Relaxed surfaces of Ca2MgTeO6 (C2/m)

Miller indices refer to the conventional cell with roughly a = 9.6 Å, b = 5.6 Å, c = 5.6 Å, beta = 125.1°. A slab's termination, or an adsorbate's site, needn't be the most stable one. Unless it was free, the lattice is the bulk crystal's, which may come from another functional.

A (110) slab (8 Ca, 4 Mg, 24 O and 4 Te atoms), relaxed in r2SCAN with the first 18 atoms held:
40
Lattice="5.5021 0 0 -0.0517 9.5004 0 0 0 23.9802" pbc="T T F"
O 4.164 2.064 10.611
O 1.387 6.815 10.611
O 4.949 4.672 10.817
O 2.172 9.422 10.817
Ca 5.405 0.003 10.874
Ca 2.629 4.753 10.874
O 1.287 2.718 11.074
O 4.012 7.469 11.074
Mg 2.725 1.579 11.99
Mg 5.45 6.329 11.99
O 4.164 0.44 12.906
O 1.387 5.19 12.906
Ca 0.045 3.155 13.106
Ca 2.77 7.905 13.106
O 3.226 3.236 13.163
O 0.449 7.986 13.163
O 1.287 1.094 13.369
O 4.012 5.844 13.369
Mg 5.398 9.451 7.94
O 4.224 3.63 8.423
O 1.116 8.155 8.453
O 0.525 1.537 8.736
O 3.32 6.533 8.658
O 3.691 9.273 8.695
Ca 2.731 1.966 8.848
Ca 0.008 6.036 8.806
O 1.379 4.135 8.917
Te 5.478 3.157 9.716
Te 2.65 7.927 9.679
Te 2.697 4.752 14.264
Te -0.029 9.482 14.301
O 1.294 3.773 15.063
Ca 5.445 5.943 15.133
Ca 2.666 1.872 15.174
O 2.149 6.371 15.245
O 4.856 1.375 15.322
O 4.433 8.136 15.286
O 1.506 9.254 15.527
O 3.952 4.278 15.557
Mg 2.726 7.958 16.04

A (110) slab with OH added as an adsorbate (8 Ca, 1 H, 4 Mg, 25 O and 4 Te atoms, net moment 1 μB), relaxed in r2SCAN with the first 23 atoms held:
42
Lattice="5.5021 0 0 -0.0517 9.5004 0 0 0 23.9802" pbc="T T F"
Mg 5.398 9.451 6.69
O 4.224 3.63 7.173
O 1.116 8.155 7.203
O 3.32 6.533 7.408
O 3.691 9.273 7.445
O 0.525 1.537 7.486
Ca 2.731 1.966 7.598
Ca 0.008 6.036 7.556
O 1.379 4.135 7.667
Te 2.65 7.927 8.429
Te 5.478 3.157 8.466
O 4.164 2.064 9.361
O 1.387 6.815 9.361
Ca 5.405 0.003 9.624
O 4.949 4.672 9.567
Ca 2.629 4.753 9.624
O 2.172 9.422 9.567
O 1.287 2.718 9.824
O 4.012 7.469 9.824
Mg 2.725 1.579 10.74
Mg 5.45 6.329 10.74
O 4.164 0.44 11.656
O 1.387 5.19 11.656
O 0.542 8.109 11.73
Ca 2.82 7.885 11.804
Ca 5.481 3.182 11.913
O 3.144 3.214 11.972
O 1.25 1.184 12.113
O 4.043 5.76 12.178
Te 2.615 4.783 13.028
Te 0.016 9.442 12.991
O 4.344 8.157 13.74
O 1.217 3.801 13.872
O 2.054 6.384 13.929
O 4.856 1.367 14.005
Ca 2.609 1.862 13.952
O 1.507 9.18 14.232
O 3.823 4.156 14.353
Ca 5.284 5.984 14.352
Mg 2.834 7.854 14.932
O 4.06 6.948 16.13
H 3.806 6.421 16.887

A (110) slab (8 Ca, 4 Mg, 24 O and 4 Te atoms), relaxed in r2SCAN with the first 23 atoms held:
40
Lattice="5.5021 0 0 -0.0517 9.5004 0 0 0 23.9802" pbc="T T F"
Mg 5.398 9.451 6.69
O 4.224 3.63 7.173
O 1.116 8.155 7.203
O 3.32 6.533 7.408
O 3.691 9.273 7.445
O 0.525 1.537 7.486
Ca 2.731 1.966 7.598
Ca 0.008 6.036 7.556
O 1.379 4.135 7.667
Te 2.65 7.927 8.429
Te 5.478 3.157 8.466
O 4.164 2.064 9.361
O 1.387 6.815 9.361
Ca 5.405 0.003 9.624
O 4.949 4.672 9.567
Ca 2.629 4.753 9.624
O 2.172 9.422 9.567
O 1.287 2.718 9.824
O 4.012 7.469 9.824
Mg 2.725 1.579 10.74
Mg 5.45 6.329 10.74
O 4.164 0.44 11.656
O 1.387 5.19 11.656
Ca 2.765 7.951 11.654
O 3.193 3.237 11.893
Ca 0.012 3.12 11.997
O 3.955 5.901 12.025
O 0.487 8.002 11.96
O 1.265 1.118 12.073
Te 2.714 4.778 12.989
Te 0.036 0.012 13.055
Ca 5.464 6.043 13.799
Ca 2.674 1.893 13.911
O 1.364 3.787 13.851
O 4.884 1.464 14.006
O 2.178 6.368 14.005
O 4.463 8.201 14.07
O 4.066 4.31 14.182
O 1.504 9.32 14.287
Mg 2.723 7.991 14.722

A (110) slab with OH added as an adsorbate (8 Ca, 1 H, 4 Mg, 25 O and 4 Te atoms, net moment 1 μB), relaxed in HSE06+D4 with the first 23 atoms held:
42
Lattice="5.5021 0 0 -0.0517 9.5004 0 0 0 23.9802" pbc="T T F"
Mg 5.398 9.451 6.69
O 4.224 3.63 7.173
O 1.116 8.155 7.203
O 3.32 6.533 7.408
O 3.691 9.273 7.445
O 0.525 1.537 7.486
Ca 2.731 1.966 7.598
Ca 0.008 6.036 7.556
O 1.379 4.135 7.667
Te 2.65 7.927 8.429
Te 5.478 3.157 8.466
O 4.164 2.064 9.361
O 1.387 6.815 9.361
Ca 5.405 0.003 9.624
O 4.949 4.672 9.567
Ca 2.629 4.753 9.624
O 2.172 9.422 9.567
O 1.287 2.718 9.824
O 4.012 7.469 9.824
Mg 2.725 1.579 10.74
Mg 5.45 6.329 10.74
O 4.164 0.44 11.656
O 1.387 5.19 11.656
O 0.559 8.095 11.678
Ca 2.817 7.782 11.771
Ca 5.452 3.227 11.877
O 3.117 3.209 11.964
O 1.236 1.157 12.1
O 4.023 5.753 12.167
Te 0.061 9.375 12.939
Te 2.595 4.773 13.031
O 4.7 1.379 13.717
O 4.35 8.17 13.698
O 1.151 3.802 13.815
Ca 2.498 1.954 13.949
O 2.007 6.405 13.878
O 1.442 9.23 14.262
O 3.745 4.174 14.367
Ca 5.254 5.881 14.35
Mg 2.811 7.853 14.869
O 4.031 6.989 16.089
H 3.75 6.468 16.838

A (110) slab (8 Ca, 4 Mg, 24 O and 4 Te atoms), relaxed in HSE06+D4 with the first 23 atoms held:
40
Lattice="5.5021 0 0 -0.0517 9.5004 0 0 0 23.9802" pbc="T T F"
Mg 5.398 9.451 6.69
O 4.224 3.63 7.173
O 1.116 8.155 7.203
O 3.32 6.533 7.408
O 3.691 9.273 7.445
O 0.525 1.537 7.486
Ca 2.731 1.966 7.598
Ca 0.008 6.036 7.556
O 1.379 4.135 7.667
Te 2.65 7.927 8.429
Te 5.478 3.157 8.466
O 4.164 2.064 9.361
O 1.387 6.815 9.361
Ca 5.405 0.003 9.624
O 4.949 4.672 9.567
Ca 2.629 4.753 9.624
O 2.172 9.422 9.567
O 1.287 2.718 9.824
O 4.012 7.469 9.824
Mg 2.725 1.579 10.74
Mg 5.45 6.329 10.74
O 4.164 0.44 11.656
O 1.387 5.19 11.656
Ca 2.763 7.957 11.631
O 3.199 3.248 11.884
O 0.492 8.017 11.94
Ca 0.014 3.121 11.99
O 3.947 5.907 12.014
O 1.257 1.121 12.061
Te 0.036 0.014 13.033
Te 2.717 4.782 12.97
O 1.382 3.784 13.825
Ca -0.033 6.047 13.772
Ca 2.677 1.889 13.886
O 4.878 1.447 13.989
O 2.174 6.364 13.98
O 4.465 8.202 14.029
O 4.065 4.331 14.158
O 1.501 9.32 14.253
Mg 2.723 7.993 14.673

A (110) slab with H added as an adsorbate (8 Ca, 1 H, 4 Mg, 24 O and 4 Te atoms, net moment 0.7 μB), relaxed in RPBE with the first 27 atoms held:
41
Lattice="5.6014 0 0 -0.0526 9.7567 0 0 0 24.2105" pbc="T T F"
Mg 5.514 9.718 6.743
O 4.309 3.698 7.185
O 1.135 8.356 7.212
O 3.409 6.756 7.436
O 0.57 1.595 7.513
O 3.756 9.549 7.477
Ca 2.8 2.022 7.62
Ca 0.019 6.21 7.597
O 1.393 4.267 7.717
Te 5.577 3.249 8.519
Te 2.697 8.154 8.48
O 4.242 2.115 9.425
O 1.415 6.993 9.425
O 5.011 4.794 9.641
O 2.184 9.673 9.641
Ca 5.483 0.015 9.711
Ca 2.656 4.894 9.711
O 1.307 2.825 9.926
O 4.082 7.704 9.926
Mg 2.774 1.638 10.855
Mg 5.549 6.516 10.855
O 4.242 0.45 11.785
O 1.415 5.329 11.785
Ca 0.065 3.26 11.999
Ca 2.84 8.139 11.999
O 3.312 3.36 12.069
O 0.485 8.238 12.069
O 1.275 1.19 12.238
O 4.099 6.1 12.267
Te 5.592 0.056 13.202
Te 2.709 4.919 13.211
O 1.316 3.795 14.042
Ca 5.507 6.422 14.045
Ca 2.628 1.881 14.071
O 4.899 1.521 14.197
O 4.404 8.5 14.202
O 2.129 6.593 14.335
O 1.451 9.591 14.511
H 4.908 3.939 14.893
O 4.257 4.67 14.976
Mg 2.694 8.255 15.041

A (110) slab (8 Ca, 4 Mg, 24 O and 4 Te atoms), relaxed in RPBE with the first 27 atoms held:
40
Lattice="5.6014 0 0 -0.0526 9.7567 0 0 0 24.2105" pbc="T T F"
Mg 5.514 9.718 6.743
O 4.309 3.698 7.185
O 1.135 8.356 7.212
O 3.409 6.756 7.436
O 0.57 1.595 7.513
O 3.756 9.549 7.477
Ca 2.8 2.022 7.62
Ca 0.019 6.21 7.597
O 1.393 4.267 7.717
Te 5.577 3.249 8.519
Te 2.697 8.154 8.48
O 4.242 2.115 9.425
O 1.415 6.993 9.425
O 5.011 4.794 9.641
O 2.184 9.673 9.641
Ca 5.483 0.015 9.711
Ca 2.656 4.894 9.711
O 1.307 2.825 9.926
O 4.082 7.704 9.926
Mg 2.774 1.638 10.855
Mg 5.549 6.516 10.855
O 4.242 0.45 11.785
O 1.415 5.329 11.785
Ca 0.065 3.26 11.999
Ca 2.84 8.139 11.999
O 3.312 3.36 12.069
O 0.485 8.238 12.069
O 4.043 6.056 12.218
O 1.263 1.205 12.256
Te 0.022 0.013 13.22
Te 2.754 4.914 13.18
O 1.354 3.895 14.003
Ca 5.535 6.175 14.028
Ca 2.704 1.953 14.096
O 2.164 6.574 14.182
O 4.522 8.372 14.228
O 4.912 1.4 14.279
O 4.054 4.495 14.49
O 1.553 9.569 14.459
Mg 2.764 8.205 14.962
